Relaxed structures: Pnma SrIn2O4(100) on P63/mmc BN(0001)

2 cells of SrIn2O4(100) on 14 of BN(0001), with [010] along [5-4-10]; the film is strained by +1.1% and −0.4% in the plane and −0.1% along its normal. The learned potential PET-MAD placed the film on the substrate, for up to three pairs of terminations. DFT then relaxed up to 6 Å on each side of the interface, with the rest of the substrate held and the rest of the film rigid, and the same atoms of each slab alone.

The interface (84 B, 32 In, 84 N, 64 O and 16 Sr atoms), relaxed in r2SCAN+rVV10:
280
Lattice="-1.2511 6.5011 0 -11.2603 -2.1671 0 0 0 51.2" pbc="T T F"
N -9.993 -1.444 6.885
B -11.244 -0.722 6.886
B -8.741 -0.722 6.886
B -6.239 -0.722 6.886
N -11.244 0.723 6.885
N -8.742 0.723 6.885
N -6.239 0.723 6.885
N -3.737 0.723 6.885
N -1.235 0.723 6.885
B -9.992 1.445 6.886
B -7.49 1.445 6.886
B -4.988 1.445 6.886
B -2.486 1.445 6.886
N -9.993 2.89 6.885
N -7.49 2.89 6.885
N -4.988 2.89 6.885
N -2.486 2.89 6.885
B -11.244 3.612 6.886
B -8.741 3.612 6.886
B -6.239 3.612 6.886
B -3.737 3.612 6.886
B -1.234 3.612 6.886
N -8.742 5.057 6.885
N -6.239 5.057 6.885
N -3.737 5.057 6.885
N -1.235 5.057 6.885
B -4.988 5.779 6.886
B -2.486 5.779 6.886
B -10.019 -1.454 10.209
N -11.27 -0.732 10.209
N -8.768 -0.731 10.209
N -6.266 -0.732 10.209
B -11.27 0.713 10.209
B -8.768 0.713 10.209
B -6.265 0.713 10.209
B -3.763 0.713 10.209
B -1.261 0.713 10.209
N -10.019 1.436 10.209
N -7.517 1.436 10.209
N -5.014 1.436 10.209
N -2.512 1.436 10.209
B -10.019 2.88 10.209
B -7.516 2.88 10.209
B -5.014 2.88 10.209
B -2.512 2.88 10.209
N -11.27 3.603 10.209
N -8.768 3.603 10.209
N -6.266 3.603 10.209
N -3.763 3.603 10.209
N -1.261 3.603 10.209
B -8.768 5.047 10.209
B -6.265 5.047 10.209
B -3.763 5.047 10.209
B -1.261 5.047 10.209
N -5.014 5.77 10.209
N -2.512 5.77 10.209
N -10.009 -1.445 13.577
N -7.507 -1.445 13.577
B -11.26 -0.722 13.577
B -8.758 -0.722 13.577
B -6.256 -0.722 13.577
B -3.753 -0.722 13.577
N -11.26 0.722 13.577
N -8.758 0.722 13.577
N -6.256 0.722 13.577
N -3.753 0.722 13.577
N -1.251 0.722 13.577
B -10.009 1.445 13.577
B -7.507 1.445 13.577
B -5.005 1.445 13.577
B -2.502 1.445 13.577
N -10.009 2.889 13.577
N -7.507 2.889 13.577
N -5.005 2.889 13.577
N -2.502 2.889 13.577
B -11.26 3.612 13.577
B -8.758 3.612 13.577
B -6.256 3.612 13.577
B -3.753 3.612 13.577
B -1.251 3.612 13.577
N -6.256 5.056 13.577
N -3.753 5.056 13.577
N -1.251 5.056 13.577
B -2.502 5.779 13.577
B -10.009 -1.445 16.813
B -7.507 -1.445 16.813
N -11.26 -0.722 16.813
N -8.758 -0.722 16.813
N -6.256 -0.722 16.813
N -3.753 -0.722 16.813
B -11.26 0.722 16.813
B -8.758 0.722 16.813
B -6.256 0.722 16.813
B -3.753 0.722 16.813
B -1.251 0.722 16.813
N -10.009 1.445 16.813
N -7.507 1.445 16.813
N -5.005 1.445 16.813
N -2.502 1.445 16.813
B -10.009 2.889 16.813
B -7.507 2.889 16.813
B -5.005 2.889 16.813
B -2.502 2.889 16.813
N -11.26 3.612 16.813
N -8.758 3.612 16.813
N -6.256 3.612 16.813
N -3.753 3.612 16.813
N -1.251 3.612 16.813
B -6.256 5.056 16.813
B -3.753 5.056 16.813
B -1.251 5.056 16.813
N -2.502 5.779 16.813
N -2.53 2.907 20.049
N -10.035 -1.429 20.125
N -7.533 -1.425 20.138
B -11.286 -0.705 20.091
B -8.783 -0.707 20.138
B -6.281 -0.702 20.119
B -3.782 -0.704 20.064
N -11.285 0.74 20.094
N -8.782 0.737 20.148
N -6.282 0.741 20.106
N -3.78 0.742 20.066
N -1.276 0.738 20.061
B -10.033 1.461 20.122
B -7.531 1.464 20.129
B -5.033 1.463 20.083
B -2.528 1.462 20.056
N -10.039 2.907 20.137
N -7.537 2.909 20.114
N -5.029 2.906 20.07
B -11.289 3.629 20.108
B -8.786 3.632 20.133
B -6.282 3.626 20.099
B -3.781 3.629 20.054
B -1.278 3.627 20.069
N -6.283 5.072 20.088
N -3.781 5.074 20.051
N -1.277 5.072 20.072
B -2.529 5.794 20.059
N -6.301 3.645 23.135
N -2.531 1.506 23.237
B -5.049 2.933 23.217
B -2.53 2.951 23.207
N -3.787 3.67 23.189
N -1.272 3.679 23.208
N -2.539 5.836 23.219
N -11.292 -0.658 23.345
B -1.29 0.777 23.278
B -6.325 5.085 23.308
B -3.785 5.11 23.264
B -1.298 5.115 23.302
N -3.795 -0.674 23.437
B -11.315 0.78 23.405
B -3.786 0.797 23.372
B -10.047 -1.373 23.469
B -7.523 -1.395 23.537
N -6.292 -0.694 23.482
N -5.015 1.52 23.489
B -7.526 2.926 23.47
B -10.038 2.96 23.542
N -11.301 3.673 23.487
N -8.798 3.656 23.478
N -8.8 -0.668 23.693
B -8.761 0.794 23.706
N -10.067 1.502 23.728
N -7.542 1.505 23.707
B -6.248 0.743 24.005
O -6.009 0.65 25.54
O -6.568 3.872 25.763
In -4.361 -0.768 26.109
O -0.613 -0.011 26.063
In -4.982 2.519 26.144
O -1.247 3.22 26.069
In -9.891 -1.797 26.332
In -10.511 1.442 26.299
O -3.499 1.096 26.663
O -4.077 4.368 26.707
O -8.008 -1.447 27.03
O -8.64 1.799 27.058
In -1.511 1.493 27.341
In -2.112 4.746 27.351
O -10.58 -0.246 27.642
In -7.08 0.421 27.558
O -11.198 2.995 27.63
In -7.681 3.668 27.561
O -5.384 -0.885 28.036
O -5.982 2.261 28.06
O -1.746 -0.235 28.808
O -2.378 3.003 28.809
Sr -4.098 0.989 29.22
Sr -4.726 4.243 29.212
Sr -9.435 -1.717 29.404
Sr -10.06 1.532 29.392
O -7.753 0.283 29.685
O -8.353 3.545 29.668
O -11.226 -0.378 30.537
O -11.853 2.872 30.533
O -4.679 -0.8 30.912
In -1.091 -0.118 30.909
O -5.305 2.451 30.912
In -1.717 3.133 30.909
In -6.774 -1.215 31.01
In -7.399 2.036 31.01
O -2.651 1.269 31.485
O -3.277 4.519 31.485
O -8.712 -1.572 31.917
O -9.338 1.678 31.917
In -4.59 0.913 32.393
In -5.216 4.164 32.393
In -10.271 -0.185 32.494
O -6.683 0.494 32.49
In -10.897 3.066 32.494
O -7.309 3.745 32.49
O -0.131 0.076 32.893
O -0.756 3.326 32.893
O -3.656 -0.59 33.735
O -4.281 2.661 33.735
Sr -1.923 1.417 34.103
Sr -2.549 4.668 34.103
Sr -7.24 -1.292 34.21
Sr -7.866 1.958 34.21
O -9.6 -0.049 34.578
O -10.225 3.202 34.578
O -6.074 0.617 35.419
O -6.699 3.867 35.419
In -4.327 -0.728 35.819
O -0.741 -0.046 35.822
In -4.953 2.523 35.819
O -1.367 3.204 35.822
In -9.907 -1.798 35.921
In -10.532 1.452 35.921
O -3.395 1.136 36.395
O -4.02 4.386 36.395
O -7.968 -1.44 36.828
O -8.593 1.81 36.828
In -1.455 1.492 37.303
In -2.081 4.742 37.303
O -10.622 -0.258 37.401
In -7.034 0.423 37.403
O -11.248 2.993 37.401
In -7.66 3.674 37.403
O -5.289 -0.92 37.803
O -5.915 2.331 37.803
O -1.764 -0.256 38.645
O -2.39 2.995 38.645
Sr -4.124 0.989 39.013
Sr -4.75 4.24 39.013
Sr -9.44 -1.72 39.121
Sr -10.066 1.531 39.121
O -7.682 0.301 39.481
O -8.307 3.552 39.481
O -11.244 -0.385 40.357
O -11.87 2.866 40.357
O -4.711 -0.812 40.733
In -1.094 -0.117 40.7
O -5.337 2.438 40.733
In -1.719 3.133 40.7
In -6.788 -1.213 40.843
In -7.413 2.038 40.843
O -2.665 1.265 41.24
O -3.29 4.516 41.24
O -8.748 -1.589 41.606
O -9.374 1.661 41.606
In -4.611 0.892 42.218
In -5.237 4.143 42.218
In -10.274 -0.197 42.327
In -10.9 3.054 42.327
O -6.692 0.491 42.404
O -7.318 3.742 42.404
O -0.232 0.048 42.735
O -0.857 3.298 42.735
O -3.504 -0.582 43.461
O -4.129 2.669 43.461
Sr -2.019 1.389 43.7
Sr -2.645 4.64 43.7
Sr -7.591 -1.365 43.98
Sr -8.217 1.886 43.98
O -9.422 -0.031 44.188
O -10.047 3.219 44.188

The strained slab of Pnma SrIn2O4(100) alone (32 In, 64 O and 16 Sr atoms), relaxed in r2SCAN+rVV10:
112
Lattice="-1.2511 6.5011 0 -11.2603 -2.1671 0 0 0 32" pbc="T T F"
O -5.994 0.654 6.746
O -6.62 3.905 6.746
O -0.615 0.003 7.071
O -1.241 3.254 7.071
In -4.463 -0.737 7.196
In -5.089 2.514 7.196
In -9.952 -1.793 7.499
In -10.577 1.457 7.499
O -3.516 1.131 7.747
O -4.141 4.381 7.747
O -8.071 -1.431 8.116
O -8.696 1.819 8.116
In -1.561 1.507 8.391
In -2.186 4.758 8.391
In -7.082 0.445 8.612
In -7.707 3.695 8.611
O -10.654 -0.243 8.789
O -11.279 3.008 8.789
O -5.418 -0.921 9.156
O -6.044 2.33 9.156
O -1.773 -0.22 9.865
O -2.399 3.031 9.865
Sr -4.136 1.012 10.286
Sr -4.761 4.263 10.286
Sr -9.457 -1.696 10.526
Sr -10.083 1.555 10.526
O -7.777 0.309 10.747
O -8.403 3.559 10.746
O -11.256 -0.357 11.63
O -11.881 2.893 11.63
O -4.706 -0.779 11.99
In -1.118 -0.097 11.986
O -5.331 2.472 11.99
In -1.744 3.154 11.986
In -6.8 -1.193 12.087
In -7.426 2.057 12.087
O -2.678 1.29 12.562
O -3.303 4.541 12.562
O -8.739 -1.551 12.995
O -9.364 1.7 12.995
In -4.617 0.934 13.47
In -5.242 4.185 13.47
In -10.298 -0.164 13.571
O -6.71 0.516 13.567
In -10.923 3.087 13.571
O -7.335 3.766 13.567
O -0.157 0.097 13.97
O -0.783 3.348 13.97
O -3.682 -0.569 14.812
O -4.308 2.682 14.812
Sr -1.949 1.439 15.181
Sr -2.575 4.689 15.181
Sr -7.267 -1.271 15.287
Sr -7.893 1.979 15.287
O -9.626 -0.028 15.655
O -10.252 3.223 15.655
O -6.1 0.638 16.497
O -6.726 3.888 16.497
In -4.354 -0.707 16.897
O -0.768 -0.025 16.899
In -4.979 2.544 16.897
O -1.393 3.225 16.899
In -9.933 -1.777 16.998
In -10.559 1.473 16.998
O -3.421 1.157 17.472
O -4.047 4.408 17.472
O -7.994 -1.419 17.905
O -8.62 1.832 17.905
In -1.482 1.513 18.38
In -2.107 4.763 18.38
O -10.649 -0.237 18.478
In -7.061 0.444 18.48
O -11.274 3.014 18.478
In -7.686 3.695 18.48
O -5.316 -0.899 18.88
O -5.941 2.352 18.88
O -1.79 -0.234 19.722
O -2.416 3.016 19.722
Sr -4.15 1.01 20.09
Sr -4.776 4.261 20.09
Sr -9.467 -1.699 20.198
Sr -10.092 1.552 20.198
O -7.708 0.322 20.558
O -8.334 3.573 20.558
O -11.271 -0.363 21.435
O -11.896 2.887 21.435
O -4.738 -0.791 21.81
In -1.12 -0.096 21.777
O -5.363 2.459 21.81
In -1.746 3.155 21.777
In -6.814 -1.192 21.92
In -7.44 2.059 21.92
O -2.691 1.287 22.317
O -3.317 4.537 22.317
O -8.775 -1.568 22.683
O -9.4 1.682 22.683
In -4.638 0.913 23.296
In -5.263 4.164 23.296
In -10.301 -0.176 23.404
In -10.927 3.075 23.404
O -6.719 0.512 23.481
O -7.344 3.763 23.481
O -0.258 0.069 23.812
O -0.884 3.319 23.812
O -3.53 -0.56 24.538
O -4.156 2.69 24.538
Sr -2.046 1.411 24.777
Sr -2.671 4.661 24.777
Sr -7.618 -1.343 25.057
Sr -8.243 1.907 25.057
O -9.448 -0.01 25.265
O -10.074 3.241 25.265
